Relaxed structures from a DFT study of these cases:
- solid Ti(C12H23P)2Cl4 (C12H23P has SMILES C1CCC(PC2CCCCC2)CC1); molecular crystal, 2 formula units per primitive cell
- gaseous Ti(C12H23P)2Cl4 (C12H23P has SMILES C1CCC(PC2CCCCC2)CC1); 2 formula units per primitive cell

They can include metastable forms, forms that only their symmetry keeps from distorting, and reference structures, such as a clean host or a free molecule. Many lattices were held, and may come from another functional.

The crystal (Ti(C12H23P)2Cl4), relaxed in rev-vdW-DF2 with the lattice free:
{"group": "P2_1/c", "cell": {"a": 10.964, "b": 10.1, "c": 13.148, "beta": 103.86}, "sites": [["C", "4e", 0.0822, 0.1359, 0.3938], ["C", "4e", 0.1268, 0.5084, 0.9024], ["C", "4e", 0.1935, 0.2298, 0.3971], ["C", "4e", 0.2306, 0.5302, 0.002], ["C", "4e", 0.2467, 0.6438, 0.3334], ["C", "4e", 0.2828, 0.5032, 0.3749], ["C", "4e", 0.2978, 0.2092, 0.4972], ["C", "4e", 0.3408, 0.0643, 0.5059], ["C", "4e", 0.3645, 0.7275, 0.3386], ["C", "4e", 0.3669, 0.0632, 0.8117], ["C", "4e", 0.4514, 0.6631, 0.2775], ["C", "4e", 0.4842, 0.5209, 0.3143], ["Cl", "4e", 0.064, 0.1642, 0.1225], ["Cl", "4e", 0.1642, 0.6287, 0.5894], ["H", "4e", 0.0097, 0.1514, 0.3206], ["H", "4e", 0.0387, 0.1593, 0.4592], ["H", "4e", 0.0469, 0.5752, 0.902], ["H", "4e", 0.0739, 0.0951, 0.7734], ["H", "4e", 0.1621, 0.5341, 0.8326], ["H", "4e", 0.1858, 0.6917, 0.378], ["H", "4e", 0.1914, 0.5129, 0.0711], ["H", "4e", 0.1923, 0.6376, 0.2509], ["H", "4e", 0.2316, 0.2071, 0.3282], ["H", "4e", 0.262, 0.2362, 0.5661], ["H", "4e", 0.2627, 0.634, 0.0073], ["H", "4e", 0.3124, 0.0759, 0.7297], ["H", "4e", 0.3355, 0.5119, 0.4579], ["H", "4e", 0.3366, 0.6725, 0.8079], ["H", "4e", 0.3784, 0.2252, 0.9977], ["H", "4e", 0.3846, 0.0411, 0.4403], ["H", "4e", 0.396, 0.1628, 0.8421], ["H", "4e", 0.4039, 0.6632, 0.1931], ["H", "4e", 0.4146, 0.0499, 0.5787], ["H", "4e", 0.4152, 0.7398, 0.4218], ["H", "4e", 0.4574, 0.5268, 0.7329], ["H", "4e", 0.4575, 0.0228, 0.1043], ["H", "4e", 0.4616, 0.2215, 0.2139], ["P", "4e", 0.1415, 0.0952, 0.8804], ["Ti", "2a", 0, 0, 0]]}

A free molecule (24 C, 4 Cl, 46 H, 2 P and 1 Ti atoms), relaxed in rev-vdW-DF2:
77
pbc="F F F"
H -3.163 4.665 3.841
H -4.829 4.09 4.025
H -1.783 4.124 -5.384
H -1.39 2.506 -4.774
H 3.163 -4.665 -3.841
H 4.829 -4.09 -4.025
H 1.783 -4.124 5.384
H 1.39 -2.506 4.774
H -4.187 1.851 3.134
H -3.153 2.267 4.51
H -4.543 5.443 1.916
H -5.03 3.777 1.564
H -3.687 3.156 -4.055
H -3.057 4.632 -3.303
H -0.504 5.168 -3.513
H 0.536 4.045 -4.408
H 4.187 -1.851 -3.134
H 3.153 -2.267 -4.51
H 4.543 -5.443 -1.916
H 5.03 -3.777 -1.564
H 3.687 -3.156 4.055
H 3.057 -4.632 3.303
H 0.504 -5.168 3.513
H -0.536 -4.045 4.408
H -1.816 1.315 2.632
H -1.331 2.983 2.975
H -2.167 4.895 1.409
H -3.221 4.5 0.038
H -3.43 2.875 -1.584
H -2.396 1.742 -2.47
H 0.811 3.744 -1.935
H 0.18 2.278 -2.698
H 1.816 -1.315 -2.632
H 1.331 -2.983 -2.975
H 2.167 -4.895 -1.409
H 3.221 -4.5 -0.038
H 3.43 -2.875 1.584
H 2.396 -1.742 2.47
H -0.811 -3.744 1.935
H -0.18 -2.278 2.698
H -3.23 2.081 0.737
H -1.484 4.412 -1.25
H 3.23 -2.081 -0.737
H 1.484 -4.412 1.25
H -0.013 3.328 0.66
H 0.013 -3.328 -0.66
Cl -0.743 -0.359 -2.146
Cl -1.992 -0.821 0.795
Cl 0.743 0.359 2.146
Cl 1.992 0.821 -0.795
C -3.92 3.983 3.41
C -1.584 3.55 -4.464
C 3.92 -3.983 -3.41
C 1.584 -3.55 4.464
C -3.396 2.547 3.472
C -4.204 4.395 1.964
C -2.807 3.58 -3.544
C -0.346 4.098 -3.749
C 3.396 -2.547 -3.472
C 4.204 -4.395 -1.964
C 2.807 -3.58 3.544
C 0.346 -4.098 3.749
C -2.158 2.358 2.588
C -2.97 4.212 1.07
C -2.547 2.811 -2.243
C -0.068 3.324 -2.454
C 2.158 -2.358 -2.588
C 2.97 -4.212 -1.07
C 2.547 -2.811 2.243
C 0.068 -3.324 2.454
C -2.452 2.765 1.132
C -1.297 3.357 -1.531
C 2.452 -2.765 -1.132
C 1.297 -3.357 1.531
P -0.969 2.46 0.059
P 0.969 -2.46 -0.059
Ti 0 0 0

A free molecule (24 C, 4 Cl, 46 H, 2 P and 1 Ti atoms), relaxed in rev-vdW-DF2:
77
pbc="F F F"
H -1.15 6.529 -0.121
H -2.86 6.603 0.338
H -1.193 0.102 -6.977
H -0.922 -0.815 -5.484
H 5.426 -3.574 2.93
H 5.876 -2.583 4.327
H -3.965 -3.769 3.437
H -3.579 -2.357 2.437
H -2.816 4.197 0.998
H -1.553 5.081 1.868
H -2.583 6.323 -2.151
H -3.441 4.951 -1.431
H -3.021 0.521 -5.298
H -2.131 2.007 -5.672
H 0.419 1.853 -6.223
H 1.202 0.263 -6.223
H 4.624 -0.64 3.39
H 5.806 -1.22 2.206
H 3.922 -4.083 4.853
H 3.486 -2.371 4.991
H -2.44 -2.177 4.65
H -1.666 -3.751 4.4
H -2.232 -5.115 2.246
H -3.387 -4.442 1.082
H -0.693 2.912 0.977
H 0.169 4.284 0.261
H -0.459 5.031 -2.184
H -1.744 4.16 -3.044
H -2.493 1.811 -3.222
H -1.726 0.214 -3.201
H 1.744 1.524 -4.127
H 0.856 0.035 -3.777
H 3.597 -0.759 1.133
H 4.035 -2.469 0.988
H 2.884 -4.207 2.596
H 1.718 -3.621 3.799
H -0.079 -1.915 3.864
H -1.226 -1.216 2.708
H -1.033 -4.159 0.271
H -1.827 -2.598 0.521
H -2.139 2.722 -1.026
H -0.346 2.852 -3.969
H 2.123 -1.258 3.063
H 0.085 -3.989 2.479
H 1.22 2.893 -1.796
H 1.572 -3.317 0.35
Cl 2.547 0.008 -1.302
Cl -0.178 -1.71 -1.828
Cl -1.713 0.186 0.315
Cl 1.218 1.021 1.547
C -2.082 5.934 -0.066
C -0.952 0.206 -5.907
C 5.082 -2.748 3.58
C -3.146 -3.264 2.898
C -1.862 4.741 0.866
C -2.462 5.463 -1.471
C -2.04 1.013 -5.193
C 0.42 0.862 -5.729
C 4.875 -1.492 2.731
C 3.78 -3.158 4.27
C -2.041 -2.852 3.875
C -2.592 -4.17 1.796
C -0.813 3.774 0.305
C -1.418 4.496 -2.046
C -1.714 1.196 -3.705
C 0.765 1.03 -4.244
C 3.747 -1.682 1.712
C 2.641 -3.355 3.26
C -0.878 -2.168 3.145
C -1.442 -3.488 1.045
C -1.198 3.3 -1.107
C -0.328 1.838 -3.526
C 2.436 -2.093 2.407
C -0.332 -3.069 2.024
P 0.054 2.08 -1.725
P 1.082 -2.246 1.151
Ti 0.486 -0.118 -0.312
